Relaxed structures from a DFT study of these cases:
- the reaction RuO4 → RuO3* + O* at a full inhibitor layer of butyl(dimethylamino)dimethylsilane (bound by SiMe2(nBu)(NMe2) → SiC8H20N* + ½ H2; 1.9 per nm²) on bare Ru(0001)
- the reaction RuO4 → RuO3* + O* at a full inhibitor layer of butyl(dimethylamino)dimethylsilane (bound by SiMe2(nBu)(NMe2) → SiC8H20N* + ½ H2; 1.9 per nm²), less one molecule per cell, on bare Ru(0001)

They can include metastable forms and reference structures, such as a clean host or a free molecule. Learned potentials proposed many of the starting structures, and made any amorphous part.

A slab (C16H40N2Ru100Si2), relaxed in r2SCAN+rVV10 with the first 50 atoms held:
160
Lattice="13.485 0 0 -6.7425 11.6784 0 0 0 27.5" pbc="T T F"
Ru 0 1.557 6
Ru 2.697 1.557 6
Ru 5.394 1.557 6
Ru 8.091 1.557 6
Ru 10.788 1.557 6
Ru -1.349 3.893 6
Ru 1.348 3.893 6
Ru 4.045 3.893 6
Ru 6.742 3.893 6
Ru 9.439 3.893 6
Ru -2.697 6.229 6
Ru 0 6.229 6
Ru 2.697 6.229 6
Ru 5.394 6.229 6
Ru 8.091 6.229 6
Ru -4.046 8.564 6
Ru -1.349 8.564 6
Ru 1.348 8.564 6
Ru 4.045 8.564 6
Ru 6.742 8.564 6
Ru -5.394 10.9 6
Ru -2.697 10.9 6
Ru 0 10.9 6
Ru 2.697 10.9 6
Ru 5.394 10.9 6
Ru 1.348 0.779 8.126
Ru 4.045 0.779 8.126
Ru 6.742 0.779 8.126
Ru 9.439 0.779 8.126
Ru 12.136 0.779 8.126
Ru 0 3.114 8.126
Ru 2.697 3.114 8.126
Ru 5.394 3.114 8.126
Ru 8.091 3.114 8.126
Ru 10.788 3.114 8.126
Ru -1.349 5.45 8.126
Ru 1.348 5.45 8.126
Ru 4.045 5.45 8.126
Ru 6.742 5.45 8.126
Ru 9.439 5.45 8.126
Ru -2.697 7.786 8.126
Ru 0 7.786 8.126
Ru 2.697 7.786 8.126
Ru 5.394 7.786 8.126
Ru 8.091 7.786 8.126
Ru -4.046 10.121 8.126
Ru -1.349 10.121 8.126
Ru 1.348 10.121 8.126
Ru 4.045 10.121 8.126
Ru 6.742 10.121 8.126
Ru 5.39 1.558 10.246
Ru 6.742 3.893 10.25
Ru -2.697 6.219 10.245
Ru 2.695 6.227 10.247
Ru 8.086 6.229 10.249
Ru -4.058 8.558 10.243
Ru 4.037 8.554 10.248
Ru -5.396 10.905 10.24
Ru 0.002 10.898 10.231
Ru 2.686 10.905 10.248
Ru -0.002 1.55 10.262
Ru 2.696 1.555 10.255
Ru 8.09 1.56 10.263
Ru 10.795 1.551 10.26
Ru -1.352 3.891 10.254
Ru 1.346 3.891 10.253
Ru 4.047 3.894 10.251
Ru 9.434 3.89 10.255
Ru -0.003 6.237 10.258
Ru 5.392 6.222 10.258
Ru -1.334 8.563 10.252
Ru 1.341 8.566 10.257
Ru 6.75 8.57 10.258
Ru -2.683 10.903 10.254
Ru 5.398 10.91 10.251
Ru 1.375 0.779 12.292
Ru 4.022 0.812 12.298
Ru 6.739 0.782 12.306
Ru 9.404 0.782 12.295
Ru 0.009 3.128 12.294
Ru 2.696 3.112 12.306
Ru 5.391 3.118 12.301
Ru 8.088 3.116 12.303
Ru 10.772 3.139 12.295
Ru -1.36 5.416 12.297
Ru 1.369 5.42 12.289
Ru 4.038 5.437 12.306
Ru 6.75 5.446 12.306
Ru 9.428 5.435 12.304
Ru 8.09 7.746 12.301
Ru -2.726 7.792 12.298
Ru 2.687 7.757 12.289
Ru 5.41 7.777 12.32
Ru -4.041 10.136 12.301
Ru -1.39 10.088 12.331
Ru 1.34 10.143 12.293
Ru 4.028 10.092 12.294
Ru 6.691 10.103 12.336
Ru 12.147 0.806 12.408
Ru 0.039 7.77 12.413
C -2.416 9.29 14.05
C 5.433 9.549 14.017
H 4.293 9.773 14.145
H -2.782 8.2 14.187
H 5.509 8.517 14.441
H 6.162 0.622 14.453
H -3.251 9.869 14.497
N 12.154 0.757 14.731
N -0.005 7.733 14.721
H 10.079 0.286 14.846
H 10.46 2.016 14.822
H -0.043 5.624 14.793
H -1.647 6.375 14.843
H 1.031 10.567 14.839
H 0.567 1.702 14.949
H -0.823 2.797 14.915
H 1.914 8.632 14.924
H 1.903 6.863 14.968
H -5.066 11.346 14.972
C 10.781 1.044 15.21
H 4.427 2.339 15.191
C -0.616 6.468 15.194
C -0.464 1.827 15.28
C 1.365 7.762 15.287
Si -0.981 9.181 15.257
Si 5.995 10.797 15.291
C 6.376 0.358 15.513
C 0.199 10.619 15.559
C -5.676 10.835 15.722
H 7.141 1.074 15.836
H -5.321 9.8 15.779
H -2.446 11.631 15.886
C 4.634 2.046 16.226
C 5.09 0.596 16.292
H 10.741 1.074 16.306
H -0.603 6.411 16.29
H -0.5 1.835 16.38
H 1.336 7.779 16.387
H 0.639 10.428 16.55
H 5.403 2.719 16.613
H 5.45 8.244 16.734
H 3.999 10.334 16.683
H -5.516 11.306 16.697
H 3.72 2.206 16.803
H -2.441 7.935 16.877
C -1.72 8.753 16.935
C 5.077 10.376 16.887
H 5.234 0.289 17.336
H -2.246 9.63 17.321
C 5.523 9.039 17.488
H 5.213 11.173 17.63
H -0.956 8.485 17.671
H 6.581 9.088 17.77
H 3.645 8.573 18.417
H 5.055 6.492 18.556
C 4.701 8.627 18.706
C 5.146 7.294 19.292
H 4.77 9.413 19.466
H 6.192 7.336 19.607
H 4.548 7.02 20.163

A slab (C16H40N2Ru100Si2), relaxed in r2SCAN+rVV10 with the first 50 atoms held:
160
Lattice="13.485 0 0 -6.7425 11.6784 0 0 0 27.5" pbc="T T F"
Ru 0 1.557 6
Ru 2.697 1.557 6
Ru 5.394 1.557 6
Ru 8.091 1.557 6
Ru 10.788 1.557 6
Ru -1.349 3.893 6
Ru 1.348 3.893 6
Ru 4.045 3.893 6
Ru 6.742 3.893 6
Ru 9.439 3.893 6
Ru -2.697 6.229 6
Ru 0 6.229 6
Ru 2.697 6.229 6
Ru 5.394 6.229 6
Ru 8.091 6.229 6
Ru -4.046 8.564 6
Ru -1.349 8.564 6
Ru 1.348 8.564 6
Ru 4.045 8.564 6
Ru 6.742 8.564 6
Ru -5.394 10.9 6
Ru -2.697 10.9 6
Ru 0 10.9 6
Ru 2.697 10.9 6
Ru 5.394 10.9 6
Ru 1.348 0.779 8.126
Ru 4.045 0.779 8.126
Ru 6.742 0.779 8.126
Ru 9.439 0.779 8.126
Ru 12.136 0.779 8.126
Ru 0 3.114 8.126
Ru 2.697 3.114 8.126
Ru 5.394 3.114 8.126
Ru 8.091 3.114 8.126
Ru 10.788 3.114 8.126
Ru -1.349 5.45 8.126
Ru 1.348 5.45 8.126
Ru 4.045 5.45 8.126
Ru 6.742 5.45 8.126
Ru 9.439 5.45 8.126
Ru -2.697 7.786 8.126
Ru 0 7.786 8.126
Ru 2.697 7.786 8.126
Ru 5.394 7.786 8.126
Ru 8.091 7.786 8.126
Ru -4.046 10.121 8.126
Ru -1.349 10.121 8.126
Ru 1.348 10.121 8.126
Ru 4.045 10.121 8.126
Ru 6.742 10.121 8.126
Ru 5.39 1.557 10.249
Ru 4.047 3.894 10.249
Ru 6.741 3.893 10.245
Ru -2.699 6.222 10.247
Ru 2.693 6.227 10.242
Ru -4.056 8.559 10.238
Ru -2.681 10.906 10.249
Ru 0.003 10.901 10.226
Ru -0.007 1.556 10.264
Ru 2.7 1.558 10.257
Ru 8.091 1.559 10.263
Ru 10.793 1.554 10.259
Ru -1.35 3.89 10.254
Ru 1.345 3.891 10.251
Ru 9.435 3.891 10.262
Ru 0 6.238 10.257
Ru 5.391 6.226 10.258
Ru 8.091 6.228 10.257
Ru -1.332 8.562 10.254
Ru 1.336 8.561 10.263
Ru 4.04 8.562 10.254
Ru 6.741 8.575 10.255
Ru -5.403 10.906 10.257
Ru 2.692 10.897 10.251
Ru 5.392 10.907 10.25
Ru 1.371 0.798 12.316
Ru 4.049 0.816 12.289
Ru 6.739 0.779 12.307
Ru 9.408 0.784 12.29
Ru 0.011 3.146 12.29
Ru 2.707 3.129 12.299
Ru 5.389 3.12 12.301
Ru 8.086 3.12 12.305
Ru 10.766 3.134 12.299
Ru -1.359 5.417 12.294
Ru 1.369 5.416 12.29
Ru 4.039 5.446 12.306
Ru 6.745 5.445 12.305
Ru 9.436 5.43 12.309
Ru 8.06 7.744 12.297
Ru -2.727 7.793 12.298
Ru 2.716 7.784 12.297
Ru 5.39 7.754 12.298
Ru -4.017 10.139 12.285
Ru -1.389 10.095 12.331
Ru 1.358 10.133 12.293
Ru 4.006 10.094 12.28
Ru 6.733 10.088 12.33
Ru 12.117 0.772 12.394
Ru 0.028 7.759 12.411
C -2.411 9.307 14.06
H -2.789 8.223 14.19
H 1.646 1.362 14.344
H 6.236 0.565 14.412
C 6.75 9.728 14.429
H -3.237 9.892 14.518
H 9.915 0.667 14.696
N 12.036 0.697 14.684
N -0.049 7.685 14.714
H 7.68 9.226 14.742
H 1.106 10.452 14.742
H -0.215 5.58 14.754
H -1.771 6.426 14.845
H 5.925 9.079 14.755
H 3.936 10.742 14.813
H -0.477 2.573 14.894
H 11.238 2.644 14.882
H 1.922 8.463 14.921
H 1.799 6.703 14.99
C 10.758 0.109 15.134
C 1.481 0.707 15.228
C 12.102 2.068 15.236
H 4.652 2.361 15.228
C -0.73 6.451 15.177
Si -0.957 9.174 15.247
H 2.368 0.077 15.321
C 1.315 7.637 15.292
Si 6.671 11.35 15.299
C 6.553 0.323 15.453
C 0.301 10.557 15.491
H 7.379 1.008 15.672
H 4.515 0.015 16.06
H 1.49 1.417 16.064
H 10.665 0.158 16.228
C 5.365 0.649 16.346
C 4.956 2.111 16.251
H 12.083 2.052 16.335
H -0.701 6.375 16.272
H 1.277 7.671 16.391
H 5.787 2.77 16.513
H 0.772 10.356 16.466
H 4.118 2.34 16.913
H -2.439 8.024 16.913
C -1.674 8.803 16.948
C 6.38 11.034 17.142
H 7.921 9.512 17.218
H -2.145 9.706 17.345
H 5.529 10.353 17.265
H 5.605 0.384 17.384
H 12.863 0.275 17.682
H -0.908 8.496 17.666
H -5.018 11.096 17.727
C -5.865 10.401 17.787
C 7.42 10.001 19.245
H -4.501 8.501 19.307
H 6.589 9.289 19.307
H -3.98 10.099 19.834
H 7.112 10.881 19.819
C -4.812 9.391 19.859
H -4.972 9.101 20.899

A slab (C16H40N2Ru100Si2), relaxed in r2SCAN+rVV10 with the first 50 atoms held:
160
Lattice="13.485 0 0 -6.7425 11.6784 0 0 0 27.5" pbc="T T F"
Ru 0 1.557 6
Ru 2.697 1.557 6
Ru 5.394 1.557 6
Ru 8.091 1.557 6
Ru 10.788 1.557 6
Ru -1.349 3.893 6
Ru 1.348 3.893 6
Ru 4.045 3.893 6
Ru 6.742 3.893 6
Ru 9.439 3.893 6
Ru -2.697 6.229 6
Ru 0 6.229 6
Ru 2.697 6.229 6
Ru 5.394 6.229 6
Ru 8.091 6.229 6
Ru -4.046 8.564 6
Ru -1.349 8.564 6
Ru 1.348 8.564 6
Ru 4.045 8.564 6
Ru 6.742 8.564 6
Ru -5.394 10.9 6
Ru -2.697 10.9 6
Ru 0 10.9 6
Ru 2.697 10.9 6
Ru 5.394 10.9 6
Ru 1.348 0.779 8.126
Ru 4.045 0.779 8.126
Ru 6.742 0.779 8.126
Ru 9.439 0.779 8.126
Ru 12.136 0.779 8.126
Ru 0 3.114 8.126
Ru 2.697 3.114 8.126
Ru 5.394 3.114 8.126
Ru 8.091 3.114 8.126
Ru 10.788 3.114 8.126
Ru -1.349 5.45 8.126
Ru 1.348 5.45 8.126
Ru 4.045 5.45 8.126
Ru 6.742 5.45 8.126
Ru 9.439 5.45 8.126
Ru -2.697 7.786 8.126
Ru 0 7.786 8.126
Ru 2.697 7.786 8.126
Ru 5.394 7.786 8.126
Ru 8.091 7.786 8.126
Ru -4.046 10.121 8.126
Ru -1.349 10.121 8.126
Ru 1.348 10.121 8.126
Ru 4.045 10.121 8.126
Ru 6.742 10.121 8.126
Ru 0.003 1.551 10.25
Ru 5.394 1.56 10.248
Ru 6.739 3.886 10.247
Ru -2.696 6.221 10.239
Ru 2.691 6.226 10.241
Ru 8.087 6.234 10.238
Ru -4.061 8.562 10.234
Ru -1.332 8.562 10.249
Ru 6.755 8.565 10.205
Ru 0.002 10.901 10.225
Ru 2.695 1.557 10.256
Ru 8.089 1.558 10.256
Ru 10.795 1.557 10.256
Ru -1.353 3.895 10.254
Ru 1.347 3.897 10.258
Ru 4.042 3.89 10.254
Ru 9.435 3.892 10.254
Ru -0.001 6.239 10.261
Ru 5.387 6.226 10.259
Ru 1.339 8.563 10.264
Ru 4.047 8.567 10.263
Ru -5.418 10.896 10.273
Ru -2.678 10.907 10.25
Ru 2.698 10.901 10.257
Ru 5.405 10.89 10.27
Ru 1.38 0.78 12.3
Ru 4.034 0.812 12.302
Ru 6.746 0.781 12.29
Ru 9.411 0.776 12.292
Ru 0.012 3.14 12.292
Ru 2.704 3.115 12.304
Ru 5.391 3.118 12.306
Ru 8.087 3.121 12.3
Ru 10.753 3.15 12.287
Ru -1.365 5.428 12.295
Ru 1.37 5.434 12.294
Ru 4.033 5.439 12.302
Ru 6.743 5.402 12.292
Ru 9.422 5.455 12.301
Ru 8.119 7.731 12.349
Ru -2.734 7.79 12.292
Ru 2.706 7.782 12.292
Ru 5.378 7.758 12.329
Ru -1.393 10.095 12.327
Ru 1.359 10.144 12.293
Ru 3.978 10.124 12.312
Ru -4.009 10.16 12.304
Ru 12.122 0.826 12.4
Ru 0.029 7.78 12.411
Ru 6.727 10.151 12.5
C 6.838 8.489 13.737
C -2.492 9.312 14.025
H 5.806 7.962 14.076
H -2.868 8.223 14.162
H -3.335 9.901 14.46
N 12.157 1.039 14.598
H 0.606 1.907 14.747
H -0.743 3.068 14.679
N -0.07 7.782 14.723
H 7.335 8.437 14.713
Si 6.092 10.992 14.652
H 10.087 0.61 14.802
H 0.006 5.676 14.809
H -1.64 6.341 14.812
H 0.668 10.87 14.809
H 5.185 0.424 14.933
H 10.515 2.326 14.899
H 4.194 9.389 14.874
H 1.895 7.047 14.957
H 1.772 8.813 14.993
H 7.336 1.634 15.058
C -0.418 2.09 15.075
C 10.835 1.314 15.178
H 5.194 2.924 15.216
C -0.623 6.488 15.19
C 1.287 7.889 15.307
Si -1.099 9.187 15.275
H 1.646 0.035 15.406
C 4.761 9.993 15.6
C -0.055 10.7 15.621
C 5.845 0.289 15.805
C -5.915 11.129 15.833
C 6.694 1.548 15.949
H -5.524 10.129 16.036
H 4.025 10.668 16.045
C 5.855 2.808 16.084
H 6.478 3.704 16.138
H -0.432 2.15 16.172
H 10.87 1.248 16.275
H -0.638 6.437 16.286
H 3.874 7.493 16.367
H 1.245 7.854 16.405
H 6.134 8.472 16.362
H 0.533 10.509 16.529
H 5.185 0.188 16.676
C 5.282 9.065 16.707
H 7.37 1.439 16.806
H -2.591 7.894 16.833
H -6.198 11.574 16.793
C -1.881 8.719 16.918
H 5.224 2.774 16.977
C 4.214 8.102 17.212
H -2.431 9.586 17.294
H 5.658 9.667 17.543
H 3.343 8.676 17.553
H -1.137 8.454 17.675
H 5.564 6.599 17.992
C 4.712 7.195 18.328
H 3.936 6.503 18.661
H 5.036 7.776 19.195

A slab (C16H40N2O4Ru101Si2), relaxed in r2SCAN+rVV10 with the first 50 atoms held:
165
Lattice="13.485 0 0 -6.7425 11.6784 0 0 0 27.5" pbc="T T F"
Ru 0 1.557 6
Ru 2.697 1.557 6
Ru 5.394 1.557 6
Ru 8.091 1.557 6
Ru 10.788 1.557 6
Ru -1.349 3.893 6
Ru 1.348 3.893 6
Ru 4.045 3.893 6
Ru 6.742 3.893 6
Ru 9.439 3.893 6
Ru -2.697 6.229 6
Ru 0 6.229 6
Ru 2.697 6.229 6
Ru 5.394 6.229 6
Ru 8.091 6.229 6
Ru -4.046 8.564 6
Ru -1.349 8.564 6
Ru 1.348 8.564 6
Ru 4.045 8.564 6
Ru 6.742 8.564 6
Ru -5.394 10.9 6
Ru -2.697 10.9 6
Ru 0 10.9 6
Ru 2.697 10.9 6
Ru 5.394 10.9 6
Ru 1.348 0.779 8.126
Ru 4.045 0.779 8.126
Ru 6.742 0.779 8.126
Ru 9.439 0.779 8.126
Ru 12.136 0.779 8.126
Ru 0 3.114 8.126
Ru 2.697 3.114 8.126
Ru 5.394 3.114 8.126
Ru 8.091 3.114 8.126
Ru 10.788 3.114 8.126
Ru -1.349 5.45 8.126
Ru 1.348 5.45 8.126
Ru 4.045 5.45 8.126
Ru 6.742 5.45 8.126
Ru 9.439 5.45 8.126
Ru -2.697 7.786 8.126
Ru 0 7.786 8.126
Ru 2.697 7.786 8.126
Ru 5.394 7.786 8.126
Ru 8.091 7.786 8.126
Ru -4.046 10.121 8.126
Ru -1.349 10.121 8.126
Ru 1.348 10.121 8.126
Ru 4.045 10.121 8.126
Ru 6.742 10.121 8.126
Ru 4.029 3.883 10.238
Ru 6.733 3.869 10.235
Ru -2.689 6.22 10.246
Ru -0.007 6.239 10.25
Ru 5.372 6.223 10.244
Ru 8.127 6.247 10.184
Ru -4.049 8.572 10.241
Ru -2.683 10.895 10.25
Ru 0.003 10.897 10.226
Ru -0.012 1.548 10.258
Ru 2.69 1.561 10.265
Ru 5.386 1.566 10.261
Ru 8.099 1.567 10.278
Ru 10.794 1.556 10.261
Ru -1.357 3.887 10.255
Ru 1.341 3.877 10.258
Ru 9.428 3.876 10.267
Ru 2.694 6.216 10.252
Ru -1.335 8.56 10.252
Ru 1.334 8.565 10.263
Ru 4.051 8.565 10.26
Ru 6.726 8.57 10.258
Ru -5.404 10.901 10.253
Ru 2.69 10.896 10.254
Ru 5.392 10.906 10.251
Ru 6.838 5.488 12.209
Ru 6.731 0.739 12.298
Ru 1.365 0.793 12.311
Ru 4.043 0.751 12.283
Ru 9.424 0.768 12.299
Ru 0.013 3.129 12.292
Ru 10.756 3.131 12.302
Ru -1.349 5.402 12.293
Ru 1.31 5.44 12.277
Ru 9.465 5.442 12.287
Ru -2.731 7.783 12.297
Ru 2.681 7.8 12.281
Ru 8.089 7.77 12.275
Ru -4.027 10.143 12.288
Ru -1.394 10.093 12.333
Ru 1.352 10.13 12.293
Ru 4.002 10.11 12.285
Ru 6.718 10.076 12.33
Ru 12.118 0.767 12.403
Ru 2.607 3.069 12.355
Ru 5.447 3.062 12.431
Ru 8.037 3.118 12.411
Ru 4.021 5.514 12.429
Ru 5.373 7.708 12.374
Ru 0.027 7.753 12.404
O 3.936 3.831 13.551
O 6.676 3.39 14.06
O 4.882 6.421 14.071
C -2.401 9.284 14.067
H -2.782 8.202 14.195
H 6.14 0.555 14.448
C 6.681 9.676 14.418
H 1.635 1.259 14.462
Ru 6.386 5.27 14.482
H -3.224 9.868 14.529
H 9.892 0.709 14.652
N 12.016 0.675 14.685
N -0.019 7.674 14.701
H 5.844 9.035 14.732
H 7.596 9.153 14.74
H 1.079 10.479 14.736
H -0.145 5.565 14.751
H -1.717 6.383 14.84
H 3.867 10.76 14.794
H -0.447 2.521 14.922
H 11.269 2.641 14.905
H 1.857 6.723 14.93
H 1.94 8.49 14.883
C 10.712 0.127 15.108
C -0.675 6.429 15.17
C 1.442 0.606 15.335
C 12.116 2.038 15.254
C 1.358 7.644 15.251
Si -0.947 9.147 15.256
Si 6.611 11.279 15.327
H 4.472 2.291 15.41
H -4.435 11.625 15.428
C 6.483 0.307 15.479
O 7.521 5.959 15.535
C 0.281 10.557 15.495
H 7.284 1.022 15.696
H -2.269 11.574 16.12
H 10.593 0.187 16.198
H 1.449 1.286 16.193
H -0.645 6.358 16.264
C 5.303 0.554 16.411
C 4.822 1.997 16.402
H 12.093 2.008 16.352
H 1.342 7.661 16.35
H 0.768 10.362 16.462
H 5.63 2.68 16.673
H -2.412 7.946 16.898
C -1.658 8.734 16.948
H 4.001 2.143 17.108
C 6.245 10.902 17.141
H 7.605 9.216 17.16
H 5.332 10.299 17.217
H 5.586 0.254 17.428
H -2.138 9.621 17.367
H 12.81 0.135 17.725
H -0.885 8.423 17.658
H -5.158 10.712 17.725
C 7.408 10.113 17.761
H 8.503 7.983 19.187
H 6.246 9.082 19.241
C 7.161 9.683 19.203
C 8.326 8.887 19.776
H -4.239 9.476 19.763
H 6.973 10.571 19.817
H 8.139 8.583 20.807

A slab (C16H40N2O4Ru101Si2, net moment 0.7 μB), relaxed in r2SCAN+rVV10 with the first 50 atoms held:
165
Lattice="13.485 0 0 -6.7425 11.6784 0 0 0 27.5" pbc="T T F"
Ru 0 1.557 6
Ru 2.697 1.557 6
Ru 5.394 1.557 6
Ru 8.091 1.557 6
Ru 10.788 1.557 6
Ru -1.349 3.893 6
Ru 1.348 3.893 6
Ru 4.045 3.893 6
Ru 6.742 3.893 6
Ru 9.439 3.893 6
Ru -2.697 6.229 6
Ru 0 6.229 6
Ru 2.697 6.229 6
Ru 5.394 6.229 6
Ru 8.091 6.229 6
Ru -4.046 8.564 6
Ru -1.349 8.564 6
Ru 1.348 8.564 6
Ru 4.045 8.564 6
Ru 6.742 8.564 6
Ru -5.394 10.9 6
Ru -2.697 10.9 6
Ru 0 10.9 6
Ru 2.697 10.9 6
Ru 5.394 10.9 6
Ru 1.348 0.779 8.126
Ru 4.045 0.779 8.126
Ru 6.742 0.779 8.126
Ru 9.439 0.779 8.126
Ru 12.136 0.779 8.126
Ru 0 3.114 8.126
Ru 2.697 3.114 8.126
Ru 5.394 3.114 8.126
Ru 8.091 3.114 8.126
Ru 10.788 3.114 8.126
Ru -1.349 5.45 8.126
Ru 1.348 5.45 8.126
Ru 4.045 5.45 8.126
Ru 6.742 5.45 8.126
Ru 9.439 5.45 8.126
Ru -2.697 7.786 8.126
Ru 0 7.786 8.126
Ru 2.697 7.786 8.126
Ru 5.394 7.786 8.126
Ru 8.091 7.786 8.126
Ru -4.046 10.121 8.126
Ru -1.349 10.121 8.126
Ru 1.348 10.121 8.126
Ru 4.045 10.121 8.126
Ru 6.742 10.121 8.126
Ru 4.029 3.884 10.239
Ru 6.734 3.866 10.233
Ru -2.689 6.22 10.246
Ru -0.008 6.239 10.25
Ru 5.37 6.226 10.241
Ru 8.127 6.246 10.191
Ru -4.05 8.571 10.242
Ru -2.683 10.895 10.249
Ru 0.004 10.897 10.226
Ru -0.012 1.549 10.257
Ru 2.691 1.562 10.265
Ru 5.386 1.566 10.261
Ru 8.1 1.568 10.276
Ru 10.795 1.555 10.261
Ru -1.356 3.887 10.255
Ru 1.342 3.877 10.258
Ru 9.43 3.875 10.265
Ru 2.695 6.216 10.252
Ru -1.335 8.56 10.253
Ru 1.334 8.566 10.263
Ru 4.052 8.566 10.26
Ru 6.726 8.572 10.257
Ru -5.404 10.901 10.255
Ru 2.689 10.896 10.254
Ru 5.392 10.907 10.25
Ru 6.836 5.488 12.203
Ru 6.732 0.739 12.296
Ru 1.367 0.794 12.313
Ru 4.045 0.752 12.282
Ru 9.424 0.768 12.297
Ru 0.015 3.131 12.292
Ru 10.758 3.129 12.302
Ru -1.349 5.403 12.293
Ru 1.311 5.44 12.277
Ru 9.464 5.439 12.288
Ru -2.73 7.785 12.299
Ru 2.683 7.8 12.28
Ru 8.086 7.768 12.275
Ru -4.026 10.143 12.287
Ru -1.393 10.093 12.333
Ru 1.352 10.131 12.293
Ru 4.003 10.111 12.284
Ru 6.72 10.077 12.331
Ru 12.118 0.766 12.403
Ru 2.611 3.072 12.355
Ru 5.452 3.062 12.43
Ru 8.038 3.121 12.407
Ru 4.024 5.518 12.427
Ru 5.374 7.707 12.37
Ru 0.027 7.752 12.404
O 3.942 3.834 13.554
O 6.691 3.384 14.056
O 4.886 6.44 14.068
C -2.399 9.282 14.066
H -2.782 8.198 14.192
H 1.63 1.278 14.443
C 6.699 9.681 14.421
H 6.141 0.55 14.452
Ru 6.357 5.253 14.513
H -3.223 9.865 14.529
H 9.895 0.696 14.659
N 12.019 0.674 14.684
H -0.15 5.561 14.745
N -0.019 7.67 14.701
H 5.869 9.034 14.738
H 7.62 9.167 14.74
H 1.08 10.476 14.735
H -1.719 6.383 14.844
H 3.879 10.75 14.795
H -0.454 2.526 14.921
H 11.262 2.637 14.901
H 1.856 6.718 14.928
H 1.941 8.485 14.886
C 10.719 0.118 15.111
C -0.676 6.425 15.17
C 1.447 0.623 15.318
C 12.111 2.038 15.252
C 1.358 7.638 15.252
Si -0.946 9.143 15.256
Si 6.622 11.287 15.324
H 4.469 2.28 15.409
H -4.424 11.65 15.408
C 6.484 0.302 15.482
C 0.283 10.552 15.496
O 7.491 5.932 15.566
H 7.285 1.017 15.698
H -2.266 11.567 16.126
H 10.605 0.173 16.202
H 1.454 1.308 16.173
H -0.641 6.35 16.263
C 5.305 0.548 16.414
C 4.821 1.99 16.402
H 12.086 2.01 16.35
H 1.343 7.651 16.351
H 0.771 10.356 16.462
H 5.628 2.675 16.669
H -2.412 7.944 16.9
C -1.656 8.731 16.948
H 4 2.137 17.107
C 6.266 10.919 17.143
H 7.641 9.246 17.174
H 5.36 10.308 17.228
H 5.588 0.251 17.432
H -2.135 9.619 17.367
H 12.824 0.156 17.72
H -0.883 8.419 17.657
H -5.131 10.754 17.716
C 7.44 10.147 17.765
H 8.562 8.046 19.205
C 7.205 9.733 19.213
H 6.294 9.128 19.265
C -5.107 8.952 19.788
H -4.191 9.549 19.767
H 7.015 10.627 19.819
H 8.199 8.654 20.822
